Relaxed point defects in Bi3ScS6 (R-3)

Each is one defect in a periodic cell, named by the atoms that it adds and removes. Nearby atoms may have rearranged, and its site needn't be the most stable one. Unless it was free, the lattice is the bulk crystal's, which may come from another functional.

N in place of one S atom (Bi18NS35Sc6, charge -1), loosely relaxed in r2SCAN+rVV10:
60
Lattice="5.8703 -10.1676 0 -5.8703 -10.1676 0 0 0 -13.0884" pbc="T T T"
Sc 5.844 -10.152 -13.031
S -1.352 -15.336 -12.259
S 2.139 -13.91 -12.294
S -0.74 -11.547 -12.313
S -4.585 -8.599 -11.467
S 0.716 -1.959 -11.525
S 3.852 -9.854 -11.426
Bi 0.943 -9.488 -11.316
Bi -2.827 -6.224 -11.302
Bi 1.948 -4.705 -11.305
Sc -0.024 -13.596 -10.927
Bi 3.964 -12.326 -10.5
Bi -3.072 -10.725 -10.517
S -1.289 -8.409 -10.254
S -0.757 -4.878 -10.273
S 2.051 -7.127 -10.155
Bi -0.774 -17.757 -9.987
S -2.184 -13.32 -9.554
S 1.283 -11.818 -9.575
S 0.873 -15.558 -9.517
Sc -0.057 -6.781 -8.708
S 4.517 -11.801 -7.962
S -3.69 -10.485 -7.951
N -0.398 -18.281 -7.885
S -2.099 -6.473 -7.167
S 1.253 -5.169 -7.19
S 0.674 -8.693 -7.129
Bi 0.783 -16.55 -6.97
Bi 1.881 -11.434 -6.969
Bi -2.845 -13.026 -6.945
Sc -0.066 -19.997 -6.838
Bi 2.771 -7.34 -6.158
Bi -1.92 -8.909 -6.136
Bi -0.919 -3.981 -6.137
S -1.334 -15.183 -5.885
S 2.044 -13.847 -5.945
S -0.763 -11.645 -5.92
S 3.712 -9.825 -5.281
S 0.736 -1.942 -5.24
S -4.562 -8.48 -5.149
Sc 0.021 -13.574 -4.427
S 2.158 -7.075 -3.626
S -0.776 -4.725 -3.573
S -1.36 -8.472 -3.55
S 1.319 -11.962 -2.877
S 0.74 -15.475 -2.813
S -2.022 -13.211 -2.82
Bi 3.105 -9.617 -2.65
Bi 0.909 -2.65 -2.677
Bi -3.963 -8.014 -2.557
Sc 0.012 -6.772 -2.206
Bi 2.803 -14.116 -1.78
Bi -0.868 -10.854 -1.784
Bi -1.898 -15.664 -1.735
S -0.75 -18.402 -1.523
S 4.57 -11.739 -1.51
S -3.819 -10.462 -1.48
S 0.884 -8.79 -0.856
S -2.157 -6.499 -0.836
S 1.334 -5.04 -0.848

N in place of one S atom (Bi18NS35Sc6, charge +1), loosely relaxed in r2SCAN+rVV10:
60
Lattice="5.8703 -10.1676 0 -5.8703 -10.1676 0 0 0 -13.0884" pbc="T T T"
S 2.107 -13.839 -12.282
S -0.845 -11.566 -12.282
S -1.336 -15.444 -12.152
S -4.588 -8.521 -11.661
S 0.703 -1.964 -11.58
S 3.845 -9.844 -11.457
Bi 0.922 -9.445 -11.329
Bi -2.787 -6.115 -11.334
Bi 1.939 -4.733 -11.28
Sc -0.071 -13.587 -10.906
Bi -3.126 -10.721 -10.641
Bi 3.913 -12.293 -10.491
S -1.324 -8.391 -10.322
S -0.763 -4.85 -10.195
S 2.041 -7.165 -10.135
Bi -0.535 -17.923 -9.999
S 1.281 -11.836 -9.555
S 0.867 -15.607 -9.487
S -2.246 -13.205 -9.523
Sc -0.073 -6.854 -8.777
S -4.036 -9.662 -8.193
N 0.493 -18.76 -8.1
S 4.493 -11.766 -7.937
S 1.181 -5.232 -7.177
S 0.59 -8.731 -7.077
Bi 1.824 -11.436 -6.976
S -2.057 -6.504 -7.035
Bi 1.139 -16.445 -6.949
Bi -2.778 -13.317 -6.891
Sc -0.041 -20.234 -6.557
Bi 2.636 -7.314 -6.096
Bi -0.931 -3.929 -6.122
S 1.992 -13.925 -5.963
S -0.811 -11.696 -5.982
Bi -1.957 -8.988 -6.021
S -1.335 -15.238 -5.886
S 3.672 -9.832 -5.262
S 0.852 -1.986 -5.263
S -4.606 -8.443 -5.051
Sc -0.028 -13.576 -4.394
S 2.146 -7.031 -3.581
S -0.812 -4.701 -3.574
S -1.363 -8.488 -3.497
S 1.283 -11.948 -2.925
S 0.703 -15.482 -2.805
S -2.04 -13.229 -2.797
Bi 3.052 -9.621 -2.642
Bi 0.922 -2.67 -2.62
Bi -4.026 -8.013 -2.499
Sc -0.015 -6.73 -2.176
Bi 2.776 -14.091 -1.794
Bi -0.907 -10.861 -1.781
Bi -1.864 -15.677 -1.657
S -0.797 -18.415 -1.557
S 4.534 -11.751 -1.568
S -3.842 -10.486 -1.477
S 0.851 -8.772 -0.839
S -2.155 -6.422 -0.832
S 1.324 -4.992 -0.822
Sc 5.778 -10.19 -0.003

N in place of one S atom (Bi18NS35Sc6, charge +3), loosely relaxed in r2SCAN+rVV10:
60
Lattice="5.8703 -10.1676 0 -5.8703 -10.1676 0 0 0 -13.0884" pbc="T T T"
Sc -5.593 -10.265 -12.96
S -1.286 -15.241 -12.273
S -0.848 -11.501 -12.321
S 2.181 -13.903 -12.23
S 3.729 -9.907 -12.131
S -4.561 -8.51 -11.565
S 0.824 -1.945 -11.409
Bi 0.807 -9.517 -11.304
Bi -2.788 -6.226 -11.295
Bi 2.014 -4.668 -11.259
Sc 0.03 -13.476 -10.912
Bi 4.03 -12.458 -10.57
Bi -0.797 -17.448 -10.456
Bi -3.005 -10.735 -10.377
S 2.096 -7.14 -10.286
S -0.72 -4.832 -10.338
S -1.29 -8.368 -10.187
S 1.406 -11.741 -9.641
S 0.808 -15.54 -9.54
S -2.097 -13.225 -9.517
Sc 0.071 -6.745 -8.724
S 4.566 -11.944 -7.965
S -0.793 -18.264 -7.908
S -3.708 -10.469 -7.864
S 0.773 -8.683 -7.211
S -2.017 -6.407 -7.247
S 1.365 -5.141 -7.247
Bi 1.962 -11.391 -6.978
Bi 0.932 -16.245 -6.9
Bi -2.744 -12.993 -6.912
Sc 5.817 -10.164 -6.576
Bi -1.867 -8.897 -6.272
Bi 2.851 -7.347 -6.173
Bi -0.858 -4.051 -6.187
S 2.089 -13.841 -5.856
S -0.686 -11.58 -5.87
S -1.272 -15.143 -5.809
S -4.513 -8.402 -5.262
S 3.656 -9.905 -5.231
S 0.85 -1.992 -5.212
Sc 0.049 -13.523 -4.4
S -1.242 -8.386 -3.658
S 2.224 -7.04 -3.534
S -0.787 -4.644 -3.539
S 0.716 -15.474 -2.784
S -2.11 -13.211 -2.833
Bi -3.68 -7.878 -2.813
S 1.238 -11.904 -2.697
Bi 0.947 -2.613 -2.676
Bi 2.713 -9.619 -2.603
Sc 0.068 -6.63 -2.224
Bi -0.972 -10.756 -1.764
S -3.955 -10.296 -1.76
Bi -2.014 -15.572 -1.745
Bi 2.786 -14.246 -1.71
S 4.503 -11.836 -1.189
S 0.734 -8.751 -0.883
S -2.091 -6.46 -0.811
S 1.371 -4.936 -0.799
N 4.184 -10.132 -0.734

N in place of one S atom (Bi18NS35Sc6, atomic moments summing to 0.6 μB), loosely relaxed in r2SCAN+rVV10:
60
Lattice="5.8703 -10.1676 0 -5.8703 -10.1676 0 0 0 -13.0884" pbc="T T T"
Sc 5.78 -10.184 -13.068
S 2.081 -13.86 -12.289
S -0.833 -11.593 -12.285
S -1.363 -15.461 -12.134
S -4.629 -8.543 -11.597
S 0.687 -1.957 -11.554
S 3.827 -9.843 -11.443
Bi -2.824 -6.153 -11.355
Bi 0.906 -9.461 -11.311
Bi 1.944 -4.716 -11.275
Sc -0.091 -13.617 -10.898
Bi -3.131 -10.698 -10.644
Bi 3.9 -12.308 -10.498
S -1.342 -8.383 -10.335
S 2.008 -7.158 -10.183
S -0.803 -4.856 -10.244
Bi -0.621 -17.944 -9.88
S 0.833 -15.632 -9.471
S -2.245 -13.198 -9.511
S 1.274 -11.873 -9.547
Sc -0.087 -6.826 -8.789
S -3.973 -9.736 -8.161
N 0.575 -18.802 -8.086
S 4.496 -11.771 -7.948
S 0.619 -8.737 -7.182
S 1.197 -5.206 -7.239
S -2.08 -6.498 -7.068
Bi 1.828 -11.444 -6.979
Bi 1.063 -16.491 -6.941
Bi -2.804 -13.281 -6.879
Sc -0.073 -20.2 -6.564
Bi 2.749 -7.357 -6.26
Bi -0.931 -3.96 -6.136
S 1.994 -13.919 -5.97
S -0.799 -11.676 -5.973
Bi -1.894 -8.961 -6.032
S -1.353 -15.195 -5.878
S 0.804 -1.966 -5.268
S 3.656 -9.814 -5.238
S -4.569 -8.47 -5.043
Sc -0.017 -13.563 -4.387
S -0.794 -4.703 -3.578
S -1.328 -8.479 -3.492
S 2.228 -7.025 -3.54
S 1.29 -11.934 -2.913
S 0.708 -15.481 -2.814
S -2.043 -13.221 -2.812
Bi 3.047 -9.543 -2.626
Bi 0.9 -2.648 -2.623
Bi -4.001 -8.002 -2.495
Sc 0.057 -6.728 -2.19
Bi 2.78 -14.094 -1.79
Bi -0.897 -10.865 -1.769
Bi -1.902 -15.678 -1.677
S -0.762 -18.403 -1.539
S 4.538 -11.753 -1.541
S -3.84 -10.479 -1.463
S 0.822 -8.775 -0.8
S -2.121 -6.412 -0.839
S 1.323 -4.952 -0.81

N in place of one S atom (Bi18NS35Sc6, charge +2, atomic moments summing to 0.6 μB), loosely relaxed in r2SCAN+rVV10:
60
Lattice="5.8703 -10.1676 0 -5.8703 -10.1676 0 0 0 -13.0884" pbc="T T T"
S -0.781 -11.613 -12.326
S 2.145 -13.875 -12.244
S -1.306 -15.496 -12.113
S -4.605 -8.498 -11.719
S 0.7 -1.987 -11.633
S 3.841 -9.851 -11.479
Bi 0.897 -9.449 -11.318
Bi -2.785 -6.163 -11.336
Bi 1.93 -4.734 -11.275
Sc -0.038 -13.623 -10.886
Bi -3.072 -10.756 -10.82
Bi 3.938 -12.319 -10.473
S -1.338 -8.437 -10.222
S -0.745 -4.868 -10.224
Bi -0.646 -17.974 -10.143
S 2.032 -7.183 -10.15
S -2.224 -13.14 -9.565
S 1.295 -11.827 -9.562
S 0.882 -15.638 -9.438
Sc -0.048 -6.834 -8.762
S -4.185 -9.816 -8.366
N 0.257 -19.216 -8.339
S 4.465 -11.845 -7.886
S 1.264 -5.206 -7.203
Bi 1.788 -11.348 -6.978
S 0.632 -8.682 -7.03
S -1.992 -6.423 -7.014
Bi -2.744 -13.238 -6.91
Bi 1.228 -16.054 -6.847
Sc 5.795 -10.162 -6.476
Bi 2.689 -7.291 -6.073
Bi -0.826 -3.946 -6.098
Bi -1.963 -8.915 -6.029
S -1.321 -15.152 -5.862
S -0.802 -11.631 -5.91
S 2.055 -13.812 -5.796
S 3.639 -9.869 -5.237
S -4.642 -8.374 -5.189
S 0.948 -1.984 -5.219
Sc -0.082 -13.521 -4.303
S -1.385 -8.462 -3.564
S 2.153 -7.016 -3.573
S -0.804 -4.686 -3.537
S 1.279 -11.948 -2.851
S 0.689 -15.474 -2.789
S -2.051 -13.231 -2.707
Bi 3.018 -9.623 -2.616
Bi -4.066 -8.005 -2.583
Bi 0.928 -2.682 -2.556
Sc -0.024 -6.718 -2.178
Bi 2.786 -14.115 -1.768
Bi -0.914 -10.842 -1.78
S -0.798 -18.422 -1.594
Bi -1.843 -15.712 -1.627
S 4.516 -11.748 -1.571
S -3.842 -10.458 -1.496
S -2.197 -6.479 -0.852
S 0.814 -8.752 -0.836
S 1.319 -5.009 -0.798
Sc 5.784 -10.187 -0.036

Pb in place of one Bi atom (Bi17PbS36Sc6, charge +1), relaxed in r2SCAN+rVV10:
60
Lattice="5.8703 -10.1676 0 -5.8703 -10.1676 0 0 0 -13.0884" pbc="T T T"
S -1.386 -14.977 -12.354
S 2.161 -13.83 -12.323
S -0.859 -11.497 -12.267
S 0.806 -2.091 -11.691
Bi -2.97 -6.062 -11.357
Bi 1.941 -4.679 -11.393
Bi 0.668 -9.456 -11.318
S 4.608 -9.653 -11.17
S -5.136 -8.993 -11.145
Sc 0.071 -13.43 -10.86
Bi 4.167 -12.365 -10.481
Bi -3.088 -10.959 -10.424
Pb -1.066 -17.06 -10.313
S -1.483 -8.409 -10.27
S 1.921 -7.14 -10.301
S -0.906 -4.894 -10.334
S 1.468 -11.653 -9.657
S -2.125 -13.332 -9.474
S 1.016 -15.288 -9.392
Sc -0.079 -6.817 -8.734
S 4.602 -11.977 -7.931
S -3.712 -10.542 -7.863
S -0.824 -18.249 -7.817
S 1.273 -5.164 -7.318
S 0.711 -8.725 -7.223
S -2.045 -6.481 -7.128
Bi 1.888 -11.42 -7.001
Bi 0.914 -16.275 -6.89
Bi -2.835 -13.041 -6.885
Sc -0.017 -20.301 -6.555
Bi 2.818 -7.337 -6.182
Bi -1.871 -8.968 -6.144
Bi -0.901 -4.091 -6.144
S -0.704 -11.652 -5.974
S -1.315 -15.179 -5.851
S 2.07 -13.858 -5.895
S 3.654 -9.885 -5.234
S -4.521 -8.469 -5.186
S 0.754 -2.016 -5.154
Sc 0.017 -13.547 -4.391
S -1.293 -8.561 -3.562
S -0.769 -4.794 -3.552
S 2.2 -7.084 -3.54
S 0.745 -15.505 -2.875
S -2.064 -13.239 -2.883
S 1.331 -11.953 -2.883
Bi 3.08 -9.599 -2.638
Bi -3.958 -8.024 -2.637
Bi 0.89 -2.757 -2.614
Sc 0.012 -6.827 -2.201
Bi -1.915 -15.671 -1.829
Bi 2.818 -14.2 -1.835
Bi -0.838 -10.842 -1.821
S -3.754 -10.485 -1.58
S -0.69 -18.413 -1.528
S 4.526 -11.795 -1.496
S 0.833 -8.836 -0.844
S -2.163 -6.491 -0.83
S 1.355 -5.109 -0.844
Sc -5.786 -10.251 -0.207

Pb in place of one Bi atom (Bi17PbS36Sc6, charge +3), loosely relaxed in r2SCAN+rVV10:
60
Lattice="5.8703 -10.1676 0 -5.8703 -10.1676 0 0 0 -13.0884" pbc="T T T"
Sc 5.752 -10.205 -13.028
S -0.747 -11.643 -12.375
S -1.415 -15.272 -12.252
S 2.203 -13.882 -12.283
S 3.726 -9.866 -11.555
S 0.715 -1.977 -11.57
Bi 1.732 -4.63 -11.367
Bi 0.833 -9.497 -11.344
Bi -2.811 -6.176 -11.293
S -4.57 -8.667 -11.142
Sc 0.063 -13.6 -10.915
Bi -2.855 -11.028 -10.735
Pb -1.269 -17.482 -10.533
Bi 3.866 -12.266 -10.453
S 1.846 -7.123 -10.333
S -0.816 -4.846 -10.17
S -1.352 -8.484 -10.137
S -2.144 -13.342 -9.566
S 0.933 -15.515 -9.509
S 1.275 -11.776 -9.549
S -4.721 -8.593 -9.059
Sc -0.075 -6.835 -8.72
S -4.015 -10.373 -8.22
S 4.447 -11.73 -7.883
S 1.303 -5.227 -7.198
S 0.668 -8.669 -7.031
S -1.977 -6.384 -6.991
Bi 1.242 -15.974 -6.93
Bi -2.694 -13.245 -6.93
Bi 1.84 -11.31 -6.939
Sc -0.027 -0.167 -6.314
Bi -2.006 -8.948 -6.139
Bi 2.718 -7.311 -6.055
Bi -0.815 -3.963 -6.11
S -1.296 -15.131 -5.866
S -0.797 -11.602 -5.947
S 2.086 -13.77 -5.77
S -4.683 -8.355 -5.388
S 3.663 -9.911 -5.14
S 1.001 -2.029 -5.135
Sc -0.083 -13.466 -4.321
S -1.456 -8.507 -3.626
S 2.104 -7.073 -3.564
S -0.759 -4.644 -3.537
S 0.646 -15.448 -2.83
S -2.091 -13.189 -2.758
S 1.274 -11.889 -2.843
Bi -4.084 -8.016 -2.607
Bi 3.03 -9.618 -2.524
Bi 0.899 -2.716 -2.456
Sc -0.131 -6.785 -2.236
Bi 2.746 -14.107 -1.805
Bi -0.95 -10.779 -1.831
Bi -1.881 -15.68 -1.748
S 4.524 -11.747 -1.49
S -0.756 -18.356 -1.391
S -3.796 -10.302 -1.237
S 0.738 -8.749 -0.859
S -2.343 -6.545 -0.918
S 1.202 -5.035 -0.848

Pb in place of one Bi atom (Bi17PbS36Sc6, charge +2, atomic moments summing to 0.7 μB), loosely relaxed in r2SCAN+rVV10:
60
Lattice="5.8703 -10.1676 0 -5.8703 -10.1676 0 0 0 -13.0884" pbc="T T T"
S -0.885 -11.551 -12.28
S -1.295 -15.367 -12.207
S 2.147 -13.797 -12.242
S -4.481 -8.559 -11.867
S 3.781 -9.886 -11.643
S 0.714 -1.963 -11.611
Bi 0.888 -9.432 -11.338
Bi -2.816 -6.143 -11.324
Bi 1.865 -4.665 -11.283
Sc -0.019 -13.537 -10.859
Bi -3.082 -10.682 -10.744
Pb -0.823 -17.676 -10.626
Bi 3.917 -12.265 -10.48
S -1.353 -8.368 -10.249
S 2.036 -7.154 -10.187
S -0.743 -4.84 -10.207
S -2.224 -13.172 -9.556
S 1.306 -11.755 -9.556
S 0.838 -15.506 -9.448
Sc -0.046 -6.826 -8.749
S 0.477 -18.784 -8.211
S -3.987 -10.089 -8.098
S 4.486 -11.773 -7.866
S 1.253 -5.229 -7.184
Bi 1.841 -11.349 -6.965
S 0.622 -8.684 -7.04
S -2.022 -6.455 -7.047
Bi 1.186 -16.125 -6.92
Bi -2.742 -13.269 -6.94
Sc 5.816 -10.259 -6.271
Bi 2.685 -7.294 -6.079
Bi -0.901 -3.984 -6.121
S -0.809 -11.637 -5.969
Bi -1.951 -8.944 -5.991
S -1.32 -15.168 -5.896
S 2.048 -13.816 -5.861
S 3.621 -9.887 -5.163
S 0.932 -2.093 -5.17
S -4.621 -8.407 -5.063
Sc -0.066 -13.522 -4.354
S 2.141 -7.022 -3.574
S -0.884 -4.739 -3.569
S -1.368 -8.502 -3.497
S 1.248 -11.93 -2.878
S 0.692 -15.483 -2.844
S -2.06 -13.244 -2.774
Bi 2.995 -9.645 -2.567
Bi 0.903 -2.757 -2.556
Bi -4.069 -8.017 -2.51
Sc -0.043 -6.718 -2.176
Bi 2.773 -14.092 -1.776
Bi -0.949 -10.841 -1.788
Bi -1.85 -15.711 -1.729
S -0.8 -18.424 -1.568
S 4.52 -11.78 -1.602
S -3.876 -10.549 -1.63
S 0.754 -8.77 -0.836
S -2.164 -6.377 -0.813
S 1.337 -5.055 -0.796
Sc 5.83 -10.223 -0.068

Pb in place of one Bi atom (Bi47PbS96Sc16, charge -1), relaxed in r2SCAN+rVV10:
160
Lattice="11.7405 6.7784 8.7256 -11.7405 6.7784 8.7256 0 -13.5568 8.7256" pbc="T T T"
Sc 0.005 -6.784 4.37
Sc 5.885 3.374 4.39
S -1.343 -1.696 5.191
S 2.153 -0.292 5.179
S -0.853 2.062 5.232
S 1.299 -5.178 5.91
S -5.107 1.449 5.866
S 3.841 3.7 5.913
Bi 3.069 -2.826 6.112
Bi -3.961 -1.259 6.131
Bi 0.881 4.055 6.099
Sc -0.019 0.052 6.545
Bi -0.888 -4.039 6.972
Bi 3.966 1.234 6.96
Bi -3.045 2.792 6.957
S -3.827 -3.727 7.208
S 5.141 -1.474 7.181
S -1.303 5.189 7.185
S 0.802 -2.006 7.899
S -2.182 0.287 7.938
S 1.367 1.71 7.937
Sc -5.86 -3.391 8.742
Sc 0.001 6.779 8.725
S -1.379 -8.352 9.511
S 2.163 -7.1 9.545
S 8.047 3.075 9.549
S 5.043 5.376 9.545
S -0.789 -4.723 9.563
S 4.548 1.636 9.552
S -7.183 1.665 9.553
S -3.703 3.095 9.583
S -6.687 5.399 9.554
S 1.407 -12.045 10.164
S 9.644 6.998 10.154
S -2.052 7.094 10.248
S -5.131 -5.32 10.281
S 3.833 -3.068 10.259
S -4.552 -1.793 10.277
S 7.182 -1.801 10.257
S -11.003 4.814 10.268
S 0.726 4.839 10.257
Bi 3.069 -9.631 10.518
Bi -3.972 -8.031 10.48
Bi 0.902 -2.694 10.488
Bi -2.801 0.584 10.523
Bi 8.967 0.551 10.503
Bi -9.835 2.134 10.503
Bi 1.915 2.128 10.512
Bi -4.971 7.444 10.494
Bi 6.787 7.455 10.485
Sc 0.03 -6.76 10.948
Sc 5.882 3.362 10.909
Sc -5.874 3.388 10.96
Pb -0.939 -10.821 11.231
Bi 3.962 -5.538 11.321
Bi -3.059 -3.959 11.333
Bi -6.772 -0.688 11.332
Bi 4.97 -0.696 11.329
Bi -1.892 4.626 11.324
Bi 9.812 4.633 11.307
Bi 2.796 6.198 11.32
Bi -8.959 6.261 11.289
S -3.878 -10.513 11.501
S 5.139 -8.256 11.575
S -1.301 -1.604 11.583
S -9.69 -0.346 11.572
S 2.056 -0.321 11.595
S -0.721 1.928 11.573
S 11.03 1.902 11.553
S -7.163 8.552 11.591
S 4.542 8.558 11.555
S 0.935 -8.722 12.298
S -2.152 -6.487 12.285
S 1.334 -4.989 12.27
S 6.7 1.347 12.278
S -5.029 1.358 12.297
S -8.038 3.611 12.295
S 3.726 3.679 12.283
S -4.533 5.124 12.298
S 7.202 5.091 12.279
Sc 0.004 -0.004 13.11
S -7.211 -5.133 13.917
S 4.527 -5.132 13.905
S -3.702 -3.688 13.907
S 8.029 -3.708 13.918
S -6.687 -1.378 13.912
S 5.05 -1.374 13.917
S -1.334 5.024 13.925
S 2.175 6.47 13.91
S -0.845 8.755 13.901
S -4.553 -8.567 14.596
S 7.189 -8.58 14.642
S -11.008 -1.943 14.635
S 0.73 -1.93 14.647
S -2.042 0.325 14.634
S 9.697 0.333 14.613
S 1.306 1.602 14.639
S -5.12 8.221 14.643
S 3.857 10.482 14.628
Bi 0.931 10.811 14.824
Bi -2.795 -6.225 14.859
Bi 8.959 -6.216 14.881
Bi -9.859 -4.667 14.877
Bi 1.905 -4.648 14.873
Bi -4.973 0.669 14.876
Bi 6.782 0.678 14.868
Bi 3.086 3.953 14.868
Bi -3.973 5.524 14.876
Sc -5.868 -3.41 15.269
Sc 5.857 -3.408 15.267
Sc 0.012 6.753 15.276
Bi -6.763 -7.488 15.685
Bi 4.95 -7.488 15.699
Bi -1.887 -2.147 15.692
Bi 9.849 -2.106 15.691
Bi -8.941 -0.592 15.696
Bi 2.794 -0.572 15.693
Bi -0.908 2.698 15.701
Bi 4.004 8.023 15.696
Bi -3.056 9.592 15.684
S -9.713 -7.166 15.847
S 2.052 -7.096 15.939
S -0.731 -4.846 15.918
S -7.182 1.777 15.925
S 4.569 1.78 15.94
S -3.832 3.044 15.925
S 5.139 5.312 15.935
S -1.271 11.919 15.856
S 11.012 -4.857 15.964
S -5.044 -5.421 16.637
S 6.675 -5.425 16.63
S -8.025 -3.092 16.63
S 3.697 -3.099 16.632
S -4.532 -1.686 16.642
S 7.189 -1.673 16.63
S 0.833 4.735 16.649
S 1.367 8.471 16.628
S -2.141 7.06 16.653
Sc 0.014 13.498 17.449
Sc -5.872 3.38 17.45
S -1.343 -1.738 18.274
S 2.158 -0.295 18.27
S -0.822 2.013 18.291
S 1.292 -5.193 19.002
S -5.145 1.448 18.994
S 3.844 3.718 19.005
Bi 3.067 -2.837 19.227
Bi -3.996 -1.264 19.226
Bi 0.916 4.058 19.24
Sc -0.005 -0.02 19.633
Bi -0.928 -4.096 20.053
Bi 3.982 1.236 20.06
Bi -3.08 2.8 20.064
S -3.836 -3.731 20.28
S 5.102 -1.459 20.285
S -1.299 5.153 20.295
S 0.818 -2.051 20.978
S -2.16 0.281 21.016
S 1.338 1.697 21.012
Sc 5.88 -3.394 21.792
